Trigonal Sn2ZnWO6 from first principles

This crystal was derived from Mg2ZnWO6 (R3; itself a constructed crystal) by replacing Mg by Sn.

Method
We optimised the atoms and lattice with plane-wave r2SCAN in VASP, keeping the symmetry. We then ran the hybrid HSE06 (VASP) on the result. For comparison we relaxed it with PBEsol (VASP) and the machine-learned potential MACE-MPA-0.

Computing times, on virtual CPUs of a shared Intel Xeon server
Method | k-points | One run
r2SCAN (VASP) | 8×8×8 | 8.2 min on 16 CPUs
PBEsol (VASP) | 8×8×8 | 3.8 min on 4 CPUs
TM (VASP) | 8×8×8 | 9.1 min on 12 CPUs
rSCAN (VASP) | 8×8×8 | 12 min on 12 CPUs
HSE06 (VASP) | 5×5×5 | 2.4 h on 16 CPUs
MACE-MPA-0 | n/a | under 1 s on 1 CPU
One run is the wall time to compute the 10-atom cell from scratch, at fixed geometry with those k-points, plus any analysis of its bands, orbitals and charges, which differs between methods.

An atom moved by 1.3 Å as the cell relaxed, so its bonds may not be those that it was built with. The cell's proportions changed by 49% as it relaxed. Spin-orbit coupling is left out of the properties listed below, though the crystal holds W.

Structure
data_Sn2ZnWO6
_symmetry_space_group_name_H-M 'R3'
_symmetry_Int_Tables_number 146
_cell_length_a 5.15
_cell_length_b 5.15
_cell_length_c 21.392
_cell_angle_alpha 90
_cell_angle_beta 90
_cell_angle_gamma 120
loop_
_atom_site_label
_atom_site_fract_x
_atom_site_fract_y
_atom_site_fract_z
O1 0.3581 0.0235 0.1973
O2 0.6663 0.0247 0.0952
Sn1 0 0 0.0413
Sn2 0 0 0.251
Zn1 0 0 0.4789
W1 0 0 0.8131

Properties
Band gap (eV): r2SCAN gives 1.31, HSE06 gives 1.82, PBEsol gives 0.96
Formation energy (eV/atom): r2SCAN gives −1.779, PBEsol gives −1.675
Volume per atom (Å³): r2SCAN gives 16.38, PBEsol gives 15.78, MACE-MPA-0 gives 16.65
Bulk modulus (GPa): MACE-MPA-0 gives 44

In r2SCAN the gap is indirect; the valence edge is mainly Sn s and O p; the conduction edge is mainly W d.

Stability
At 0 K, MACE-MPA-0 finds no imaginary vibration in a supercell of 80 atoms.